Relaxed structures from a DFT study of the reaction O-H* + Si(nPr)(OMe)3 → O-Si(nPr)(OMe)2* + MeOH (first ligand exchange) on amorphous SiO2 with 4.1 OH per nm²

They can include metastable forms and reference structures, such as a clean host or a free molecule. Learned potentials proposed many of the starting structures, and made any amorphous part.

A slab (C5H24O62Si30), relaxed in r2SCAN+rVV10 with the first 34 atoms held:
121
Lattice="12.0481 0 0 -0.1842 12.0409 0 0 0 30" pbc="T T F"
H 6.495 8.504 6
H 1.397 2.37 6.221
H 5.891 4.253 6.189
H 11.44 11.547 6.235
O 0.269 11.591 6.618
O 0.771 2.226 6.933
O 8.161 3.645 7.092
H 10.633 4.226 7.212
Si 6.606 3.958 7.436
Si 6.571 8.685 7.449
Si 0.771 0.764 7.654
O 7.192 10.182 7.744
H 2.94 4.14 7.884
Si 9.444 3.98 8.027
O 5.941 2.668 8.148
O 7.549 7.546 8.092
O 5.076 8.57 8.086
O 2.237 0.405 8.21
O 6.488 5.182 8.481
O 9.145 0.083 8.704
O 11.695 0.874 8.784
O 9.067 5.368 8.81
O 3.884 10.753 8.875
O 9.703 2.679 8.951
Si 7.654 6.183 8.968
Si 7.948 10.878 9.001
Si 3.326 0.06 9.346
Si 10.2 1.178 9.301
Si 4.285 9.267 9.312
O 8.806 9.659 9.647
O 2.968 8.441 9.835
O 6.863 11.426 10.101
O 5.329 9.28 10.562
O 2.308 11.819 10.685
Si 3.019 4.294 9.329
O 3.009 5.889 9.464
O 4.469 1.165 9.661
Si 5.368 2.514 9.67
O 4.389 3.749 9.988
O 1.813 3.581 10.15
O 7.319 6.415 10.537
Si 2.848 7.021 10.574
O 6.528 2.615 10.812
O 10.352 1.095 10.9
Si 9.195 9.468 11.215
O 1.403 6.788 11.277
O 11.729 3.283 11.538
O 10.682 9.986 11.502
O 4.13 7.031 11.58
Si 1.296 3.31 11.662
O 8.999 7.955 11.71
Si 7.109 11.492 11.705
O 9.042 3.184 11.764
Si 10.451 2.369 11.905
Si 4.962 8.402 11.911
O 7.973 0.86 12.042
Si 7.613 2.433 12.01
Si 7.655 7.077 11.967
Si 2.004 0.277 12.14
O 8.176 10.357 12.103
O 1.94 1.913 12.222
O 0.33 11.777 12.371
O 6.406 7.995 12.489
O 1.697 4.571 12.636
Si 1.175 6.12 12.744
O 5.865 11.333 12.727
Si 11.423 10.567 12.814
O 3.972 9.263 12.85
O 7.941 6.05 13.173
O 2.756 11.626 13.275
O 10.725 1.833 13.393
O 11.719 6.129 13.357
O 0.23 9.315 13.373
O 7.143 2.761 13.522
O 1.969 7.17 13.713
O 10.357 11.224 13.87
Si 3.37 10.277 13.958
Si 1.172 8.445 14.374
Si 5.957 11.287 14.379
Si 10.323 0.698 14.468
H 8.017 10.407 14.502
Si 8.251 6.469 14.73
O 9.714 7.199 14.741
O 8.782 0.978 14.849
H 2.066 2.517 14.827
Si 7.401 1.868 14.882
Si 11.197 6.584 14.854
O 2.288 9.492 14.885
O 7.131 10.265 14.858
O 4.57 10.697 14.938
O 6.252 0.735 14.955
H 7.035 8.342 15.138
H 2.189 4.181 15.425
O 7.118 7.404 15.368
O 0.158 7.744 15.429
O 8.376 5.122 15.636
O 11.291 0.834 15.74
C 1.917 3.161 15.696
O 11.092 5.316 15.849
H 11.73 4.559 15.896
H 9.3 4.973 15.919
O 0.54 3.158 16.098
H 7.554 3.728 16.059
O 7.298 2.79 16.179
H 2.502 0.269 16.543
H 2.552 2.828 16.518
H 0.903 11.253 16.761
Si 11.883 1.865 16.864
C 1.542 11.993 17.247
H 9.777 2.974 17.265
O 0.965 1.066 17.704
C 10.544 2.544 17.923
H 2.022 11.537 18.111
H 10.041 1.703 18.416
H 11.529 4.391 18.463
C 10.986 3.582 18.961
H 9.108 4.658 19.044
H 11.692 3.121 19.658
C 9.805 4.165 19.726
H 9.253 3.381 20.25
H 10.13 4.9 20.464

A slab (C5H24O62Si30), relaxed in r2SCAN+rVV10 with the first 34 atoms held:
121
Lattice="12.0481 0 0 -0.1842 12.0409 0 0 0 30" pbc="T T F"
H 6.495 8.504 6
H 1.397 2.37 6.221
H 5.891 4.253 6.189
H 11.44 11.547 6.236
O 0.269 11.59 6.618
O 0.771 2.226 6.933
O 8.161 3.645 7.092
H 10.634 4.226 7.212
Si 6.606 3.958 7.436
Si 6.571 8.685 7.449
Si 0.771 0.764 7.654
O 7.192 10.182 7.744
H 2.94 4.14 7.884
Si 9.444 3.98 8.027
O 5.941 2.668 8.148
O 7.549 7.546 8.092
O 5.076 8.57 8.086
O 2.237 0.405 8.21
O 6.488 5.182 8.481
O 9.145 0.083 8.704
O 11.695 0.874 8.784
O 9.067 5.368 8.81
O 3.884 10.753 8.875
O 9.703 2.679 8.951
Si 7.654 6.183 8.968
Si 7.948 10.878 9
Si 3.326 0.06 9.346
Si 10.2 1.178 9.301
Si 4.285 9.267 9.312
O 8.806 9.659 9.647
O 2.968 8.441 9.835
O 6.863 11.426 10.101
O 5.329 9.28 10.562
O 2.308 11.819 10.685
Si 3.018 4.295 9.33
O 3.008 5.89 9.465
O 4.469 1.166 9.661
Si 5.367 2.514 9.67
O 4.389 3.749 9.988
O 1.813 3.582 10.15
O 7.319 6.416 10.536
Si 2.848 7.021 10.575
O 6.529 2.617 10.812
O 10.353 1.095 10.901
Si 9.196 9.468 11.214
O 1.404 6.787 11.282
O 11.73 3.283 11.54
O 10.685 9.984 11.5
O 4.131 7.032 11.58
Si 1.298 3.31 11.663
O 9 7.955 11.71
Si 7.111 11.492 11.705
O 9.043 3.184 11.764
Si 10.452 2.369 11.905
Si 4.962 8.402 11.912
O 7.972 0.861 12.04
Si 7.614 2.434 12.008
Si 7.655 7.078 11.966
Si 2.006 0.276 12.14
O 8.179 10.359 12.102
O 1.941 1.912 12.222
O 0.332 11.777 12.372
O 6.408 7.997 12.489
O 1.701 4.569 12.638
Si 1.178 6.117 12.749
O 5.867 11.332 12.729
Si 11.425 10.564 12.812
O 3.973 9.263 12.851
O 7.941 6.049 13.171
O 2.757 11.625 13.276
O 10.726 1.832 13.393
O 11.723 6.121 13.366
O 0.233 9.313 13.371
O 7.144 2.762 13.521
O 1.971 7.17 13.716
O 10.359 11.221 13.868
Si 3.372 10.278 13.959
Si 1.173 8.444 14.375
Si 5.959 11.288 14.38
Si 10.322 0.695 14.465
H 8.021 10.414 14.511
Si 8.252 6.468 14.727
O 9.716 7.198 14.739
O 8.779 0.969 14.842
H 1.915 2.441 14.847
Si 7.404 1.866 14.88
Si 11.199 6.582 14.862
O 2.288 9.493 14.886
O 7.134 10.268 14.862
O 4.572 10.696 14.939
O 6.251 0.737 14.957
H 7.039 8.342 15.136
H 2.147 4.1 15.427
O 7.12 7.404 15.365
O 0.159 7.746 15.431
O 8.377 5.119 15.63
O 11.286 0.831 15.739
C 1.849 3.094 15.72
H 9.299 4.98 15.923
O 11.085 5.323 15.865
H 11.717 4.567 15.952
H 7.567 3.725 16.054
O 7.312 2.786 16.179
O 0.501 3.151 16.21
H 2.519 2.736 16.502
H 0.861 11.301 16.623
H 2.575 0.13 16.904
Si 11.834 1.831 16.915
C 1.431 11.888 17.348
H 9.827 3.115 17.385
H 9.169 0.727 17.759
O 0.897 1.006 17.753
C 10.464 2.444 17.974
H 1.62 11.277 18.23
C 9.599 1.324 18.57
H 10.888 3.061 18.775
H 7.813 2.504 18.859
H 10.232 0.646 19.151
C 8.477 1.866 19.444
H 7.879 1.058 19.869
H 8.878 2.458 20.27

A slab (C5H24O62Si30), relaxed in r2SCAN+rVV10 with the first 34 atoms held:
121
Lattice="12.0481 0 0 -0.1842 12.0409 0 0 0 30" pbc="T T F"
H 6.495 8.504 6
H 1.397 2.37 6.221
H 5.891 4.253 6.189
H 11.44 11.547 6.236
O 0.269 11.59 6.618
O 0.771 2.226 6.933
O 8.161 3.645 7.092
H 10.634 4.226 7.212
Si 6.606 3.958 7.436
Si 6.571 8.685 7.449
Si 0.771 0.764 7.654
O 7.192 10.182 7.744
H 2.94 4.14 7.884
Si 9.444 3.98 8.027
O 5.941 2.668 8.148
O 7.549 7.546 8.092
O 5.076 8.57 8.086
O 2.237 0.405 8.21
O 6.488 5.182 8.481
O 9.145 0.083 8.704
O 11.695 0.874 8.784
O 9.067 5.368 8.81
O 3.884 10.753 8.875
O 9.703 2.679 8.951
Si 7.654 6.183 8.968
Si 7.948 10.878 9
Si 3.326 0.06 9.346
Si 10.2 1.178 9.301
Si 4.285 9.267 9.312
O 8.806 9.659 9.647
O 2.968 8.441 9.835
O 6.863 11.426 10.101
O 5.329 9.28 10.562
O 2.308 11.819 10.685
Si 3.021 4.296 9.329
O 3.042 5.894 9.438
O 4.472 1.162 9.659
Si 5.368 2.511 9.67
O 4.385 3.741 9.991
O 1.808 3.615 10.165
O 7.332 6.421 10.54
Si 2.864 7.013 10.556
O 6.529 2.612 10.811
O 10.339 1.09 10.904
O 1.413 6.77 11.238
Si 9.201 9.472 11.212
O 11.723 3.263 11.543
O 10.685 10.007 11.482
O 4.141 7.02 11.569
Si 1.288 3.315 11.672
O 9.008 7.961 11.725
Si 7.105 11.48 11.703
O 9.034 3.172 11.779
Si 10.444 2.355 11.922
Si 4.962 8.396 11.907
Si 7.602 2.428 12.018
Si 7.663 7.081 11.974
Si 2.007 0.287 12.141
O 7.948 0.852 12.064
O 8.179 10.355 12.099
O 1.955 1.925 12.221
O 0.324 11.81 12.373
O 6.407 7.992 12.492
O 1.655 4.58 12.658
Si 1.153 6.138 12.71
O 5.854 11.283 12.708
O 3.952 9.247 12.834
Si 11.409 10.6 12.801
O 7.95 6.051 13.18
O 11.673 6.214 13.264
O 0.227 9.35 13.348
O 2.761 11.623 13.269
O 10.713 1.835 13.417
O 7.117 2.761 13.525
O 1.938 7.186 13.686
O 10.317 11.23 13.844
Si 3.366 10.268 13.946
Si 1.157 8.473 14.345
Si 5.959 11.239 14.356
Si 10.308 0.693 14.494
H 8.035 10.405 14.479
Si 8.222 6.414 14.756
Si 11.241 6.575 14.806
O 7.154 10.243 14.838
O 6.233 0.691 14.914
O 8.762 1 14.867
Si 7.36 1.843 14.873
O 9.717 7.056 14.859
O 2.28 9.495 14.877
O 4.581 10.643 14.926
H 7.077 8.35 15.117
H 1.765 3.571 15.24
O 7.134 7.416 15.373
O 0.13 7.783 15.396
O 8.183 5.045 15.619
O 11.497 5.251 15.68
O 11.272 0.718 15.775
H 1.923 1.915 15.863
H 7.307 3.693 16.026
H 11.595 1.57 16.131
C 1.699 2.946 16.133
O 7.15 2.74 16.181
H 8.924 4.773 16.196
O 0.367 2.971 16.67
H 2.42 3.285 16.879
Si 11.592 4.346 17.015
O 10.04 3.894 17.272
H 11.464 7.193 17.91
H 10.049 2.01 18.154
H 1.313 5.532 18.184
H 8.541 2.933 18.276
C 9.624 3.003 18.316
C 0.275 5.275 18.429
C 11.544 6.549 18.79
H 10.52 6.282 19.07
H 9.938 3.385 19.291
H 0.337 4.612 19.3
H 1.153 7.657 19.634
C 0.151 7.33 19.921
H 11.619 8.217 20.18
H 0.246 6.714 20.818
